Relaxed structures: Pm-3m Sr3SnO(100) on P63/mmc NiSb(10-10)

3 cells of Sr3SnO(100) on 4 of NiSb(10-10), with [010] along [0001]; the film is strained by +1.7% and −0.6% in the plane and −0.2% along its normal. The learned potential PET-MAD placed the film on the substrate, for up to three pairs of terminations. DFT then relaxed up to 6 Å on each side of the interface, with the rest of the substrate held and the rest of the film rigid, and the same atoms of each slab alone.

The interface (32 Ni, 9 O, 32 Sb, 9 Sn and 27 Sr atoms), relaxed in r2SCAN+rVV10:
109
Lattice="0 5.1015 0 -15.6593 0 0 0 0 40.96" pbc="T T F"
Sb -11.743 1.274 6.52
Sb -7.829 1.274 6.52
Sb -3.914 1.274 6.52
Sb 0.001 1.274 6.52
Ni -13.703 0.03 7.681
Ni -9.788 0.03 7.681
Ni -5.874 0.03 7.681
Ni -1.959 0.03 7.681
Ni -13.702 2.518 7.679
Ni -9.787 2.518 7.679
Ni -5.872 2.518 7.679
Ni -1.957 2.518 7.679
Sb -11.745 3.825 8.604
Sb -7.83 3.825 8.604
Sb -3.916 3.825 8.604
Sb -0.001 3.825 8.604
Sb -13.702 1.275 9.88
Sb -9.787 1.275 9.88
Sb -5.872 1.275 9.88
Sb -1.958 1.275 9.88
Ni -11.744 2.559 10.954
Ni -7.829 2.559 10.954
Ni -3.914 2.559 10.954
Ni 0 2.559 10.954
Ni -11.745 5.094 10.953
Ni -7.83 5.094 10.953
Ni -3.915 5.094 10.953
Ni -0.001 5.094 10.953
Sb -13.702 3.826 12.074
Sb -9.787 3.826 12.074
Sb -5.872 3.826 12.074
Sb -1.957 3.826 12.074
Sb -11.745 1.275 13.204
Sb -7.83 1.275 13.204
Sb -3.915 1.275 13.204
Sb 0 1.275 13.204
Ni -9.775 0 14.307
Ni -5.857 0 14.342
Ni -1.966 0 14.347
Ni -13.72 2.552 14.313
Ni -9.775 2.55 14.307
Ni -5.857 2.551 14.342
Ni -1.966 2.55 14.347
Ni -13.72 5.1 14.313
Sb -11.746 3.826 15.339
Sb -7.82 3.826 15.41
Sb -0.011 3.826 15.442
Sb -3.912 3.826 15.486
Sb -13.755 1.275 16.618
Sb -9.754 1.275 16.617
Sb -5.835 1.275 16.677
Sb -1.977 1.275 16.687
Ni -11.753 0.007 17.51
Ni -11.753 2.544 17.508
Ni -7.823 2.567 17.622
Ni -7.823 5.085 17.622
Ni -3.909 2.58 17.73
Ni -0.006 2.57 17.669
Ni -3.909 5.072 17.73
Ni -0.006 5.082 17.669
Sb -9.872 3.826 18.616
Sb -13.603 3.826 18.673
Sb -5.956 3.826 18.826
Sb -1.894 3.825 18.879
Sr -12.223 1.274 20.782
Sr -6.605 1.274 21.049
Sr -1.542 1.274 21.08
Sr -4.031 3.824 21.489
O -14.62 1.273 21.593
O -4.005 1.273 21.617
Sr -14.778 3.824 21.612
O -8.951 1.272 21.65
Sr -9.138 3.824 21.671
Sr -9.309 1.273 23.949
Sn -11.924 3.824 23.907
Sr -14.473 1.273 23.965
Sr -4.068 1.273 23.974
Sn -6.621 3.824 24.047
Sn -1.485 3.824 24.039
O -14.5 1.273 26.535
Sr -11.89 1.273 26.535
O -9.28 1.273 26.535
Sr -6.67 1.273 26.535
O -4.06 1.273 26.535
Sr -1.45 1.273 26.535
Sr -14.5 3.824 26.535
Sr -9.28 3.824 26.535
Sr -4.06 3.824 26.535
Sr -14.5 1.273 29.096
Sr -9.28 1.273 29.096
Sr -4.06 1.273 29.096
Sn -11.89 3.824 29.096
Sn -6.67 3.824 29.096
Sn -1.45 3.824 29.096
O -14.503 1.273 31.719
Sr -11.892 1.276 31.672
O -9.284 1.273 31.719
Sr -6.673 1.276 31.672
O -4.064 1.273 31.719
Sr -1.453 1.276 31.672
Sr -14.504 3.825 31.69
Sr -9.285 3.825 31.69
Sr -4.065 3.825 31.69
Sn -11.895 3.825 34.044
Sn -6.675 3.825 34.044
Sn -1.455 3.825 34.044
Sr -14.505 1.274 34.402
Sr -9.285 1.274 34.402
Sr -4.065 1.274 34.402

The strained slab of Pm-3m Sr3SnO(100) alone (9 O, 9 Sn and 27 Sr atoms), relaxed in r2SCAN+rVV10:
45
Lattice="0 5.1015 0 -15.6593 0 0 0 0 26.88" pbc="T T F"
Sr -14.499 3.823 6.894
Sr -9.28 3.823 6.894
Sr -4.06 3.822 6.894
Sr -11.891 1.271 6.988
Sr -6.673 1.271 6.989
Sr -1.452 1.271 6.987
O -14.495 1.269 7.114
O -9.276 1.27 7.114
O -4.056 1.271 7.114
Sr -14.499 1.271 9.541
Sr -9.279 1.272 9.542
Sr -4.059 1.271 9.541
Sn -11.888 3.822 9.481
Sn -6.669 3.822 9.482
Sn -1.449 3.822 9.481
O -14.498 1.272 12.107
Sr -11.888 1.272 12.107
O -9.278 1.272 12.107
Sr -6.668 1.272 12.107
O -4.058 1.272 12.107
Sr -1.448 1.272 12.107
Sr -14.498 3.823 12.107
Sr -9.278 3.823 12.107
Sr -4.058 3.823 12.107
Sr -14.498 1.272 14.667
Sr -9.278 1.272 14.667
Sr -4.058 1.272 14.667
Sn -11.888 3.823 14.667
Sn -6.668 3.823 14.667
Sn -1.448 3.823 14.667
Sr -11.89 1.276 17.244
Sr -6.671 1.276 17.244
Sr -1.451 1.276 17.244
O -14.501 1.272 17.291
O -9.281 1.272 17.291
O -4.062 1.272 17.291
Sr -14.502 3.824 17.262
Sr -9.283 3.824 17.262
Sr -4.063 3.824 17.262
Sn -11.893 3.824 19.616
Sn -6.673 3.824 19.616
Sn -1.453 3.824 19.616
Sr -14.503 1.273 19.974
Sr -9.283 1.273 19.974
Sr -4.063 1.273 19.974

The interface (32 Ni, 9 O, 32 Sb, 9 Sn and 27 Sr atoms), relaxed in r2SCAN+rVV10:
109
Lattice="0 5.1015 0 -15.6593 0 0 0 0 40.96" pbc="T T F"
Sb -11.743 1.274 6.742
Sb -7.829 1.274 6.742
Sb -3.914 1.274 6.742
Sb 0.001 1.274 6.742
Ni -13.703 0.03 7.902
Ni -9.788 0.03 7.902
Ni -5.874 0.03 7.902
Ni -1.959 0.03 7.902
Ni -13.702 2.518 7.901
Ni -9.787 2.518 7.901
Ni -5.872 2.518 7.901
Ni -1.957 2.518 7.901
Sb -11.745 3.825 8.826
Sb -7.83 3.825 8.826
Sb -3.916 3.825 8.826
Sb -0.001 3.825 8.826
Sb -13.702 1.275 10.102
Sb -9.787 1.275 10.102
Sb -5.872 1.275 10.102
Sb -1.958 1.275 10.102
Ni -11.744 2.559 11.176
Ni -7.829 2.559 11.176
Ni -3.914 2.559 11.176
Ni 0 2.559 11.176
Ni -11.745 5.094 11.175
Ni -7.83 5.094 11.175
Ni -3.915 5.094 11.175
Ni -0.001 5.094 11.175
Sb -13.702 3.826 12.296
Sb -9.787 3.826 12.296
Sb -5.872 3.826 12.296
Sb -1.957 3.826 12.296
Sb -11.745 1.275 13.426
Sb -7.83 1.275 13.426
Sb -3.915 1.275 13.426
Sb 0 1.275 13.426
Ni -13.698 0 14.536
Ni -1.962 0 14.536
Ni -13.697 2.55 14.536
Ni -1.962 2.55 14.537
Ni -9.785 2.552 14.562
Ni -5.874 2.552 14.562
Ni -9.786 5.1 14.562
Ni -5.874 5.1 14.562
Sb 0 3.826 15.597
Sb -11.747 3.826 15.663
Sb -7.829 3.826 15.69
Sb -3.913 3.826 15.665
Sb -13.689 1.275 16.825
Sb -1.971 1.275 16.825
Sb -9.771 1.275 16.879
Sb -5.887 1.275 16.88
Ni 0 2.558 17.798
Ni 0 5.092 17.798
Ni -11.751 2.558 17.879
Ni -7.829 2.567 17.942
Ni -3.907 2.558 17.882
Ni -11.751 5.093 17.88
Ni -7.829 5.084 17.942
Ni -3.907 5.093 17.882
Sb -13.765 3.825 18.97
Sb -9.821 3.825 19.034
Sb -5.838 3.826 19.035
Sb -1.893 3.825 18.972
Sr -12.75 1.273 20.907
Sr -2.934 1.272 20.906
Sr -7.837 1.272 20.957
Sn -0.011 3.821 21.44
Sn -10.389 3.822 21.793
Sn -5.289 3.822 21.796
Sr -0.011 1.27 23.839
Sr -13.072 3.821 23.851
Sr -2.607 3.82 23.852
O -13.068 1.27 23.953
Sr -10.421 1.271 23.977
O -7.84 1.271 24.044
Sr -5.258 1.271 23.979
O -2.612 1.271 23.955
Sr -7.84 3.821 23.955
Sr -13.06 1.27 26.458
Sr -7.84 1.27 26.458
Sr -2.62 1.27 26.458
Sn -10.45 3.821 26.458
Sn -5.23 3.821 26.458
Sn -0.01 3.821 26.458
O -13.06 1.27 29.018
Sr -10.45 1.27 29.018
O -7.84 1.27 29.018
Sr -5.23 1.27 29.018
O -2.62 1.27 29.018
Sr -0.01 1.27 29.018
Sr -13.06 3.821 29.018
Sr -7.84 3.821 29.018
Sr -2.62 3.821 29.018
Sr -13.062 1.267 31.588
Sr -7.842 1.267 31.588
Sr -2.623 1.267 31.588
Sn -10.451 3.821 31.692
Sn -5.232 3.821 31.692
Sn -0.012 3.821 31.692
O -13.061 1.261 34.012
O -7.841 1.261 34.012
O -2.622 1.261 34.012
Sr -10.459 1.264 34.15
Sr -5.239 1.264 34.15
Sr -0.019 1.264 34.15
Sr -13.067 3.816 34.208
Sr -7.847 3.816 34.208
Sr -2.628 3.816 34.208

The strained slab of Pm-3m Sr3SnO(100) alone (9 O, 9 Sn and 27 Sr atoms), relaxed in r2SCAN+rVV10:
45
Lattice="0 5.1015 0 -15.6593 0 0 0 0 26.88" pbc="T T F"
Sr -13.054 1.271 6.994
Sr -7.834 1.271 6.994
Sr -2.614 1.271 6.994
Sn -10.444 3.822 7.417
Sn -5.224 3.822 7.417
Sn -0.004 3.822 7.417
Sr -13.053 3.822 9.64
Sr -7.834 3.822 9.64
Sr -2.614 3.822 9.64
O -13.053 1.271 9.669
Sr -10.444 1.271 9.656
O -7.834 1.271 9.669
Sr -5.224 1.271 9.656
O -2.614 1.271 9.669
Sr -0.004 1.271 9.656
Sr -13.053 1.271 12.221
Sr -7.833 1.271 12.221
Sr -2.613 1.271 12.221
Sn -10.443 3.822 12.221
Sn -5.223 3.822 12.221
Sn -0.003 3.822 12.221
O -13.053 1.271 14.781
Sr -10.443 1.271 14.781
O -7.833 1.271 14.781
Sr -5.223 1.271 14.781
O -2.613 1.271 14.781
Sr -0.003 1.271 14.781
Sr -13.053 3.822 14.781
Sr -7.833 3.822 14.781
Sr -2.613 3.822 14.781
Sr -13.055 1.268 17.351
Sr -7.836 1.268 17.351
Sr -2.616 1.268 17.351
Sn -10.445 3.822 17.455
Sn -5.225 3.822 17.455
Sn -0.005 3.822 17.455
O -13.054 1.262 19.774
O -7.835 1.262 19.774
O -2.615 1.262 19.774
Sr -10.452 1.265 19.912
Sr -5.232 1.265 19.912
Sr -0.013 1.265 19.912
Sr -13.06 3.817 19.97
Sr -7.841 3.817 19.97
Sr -2.621 3.817 19.97
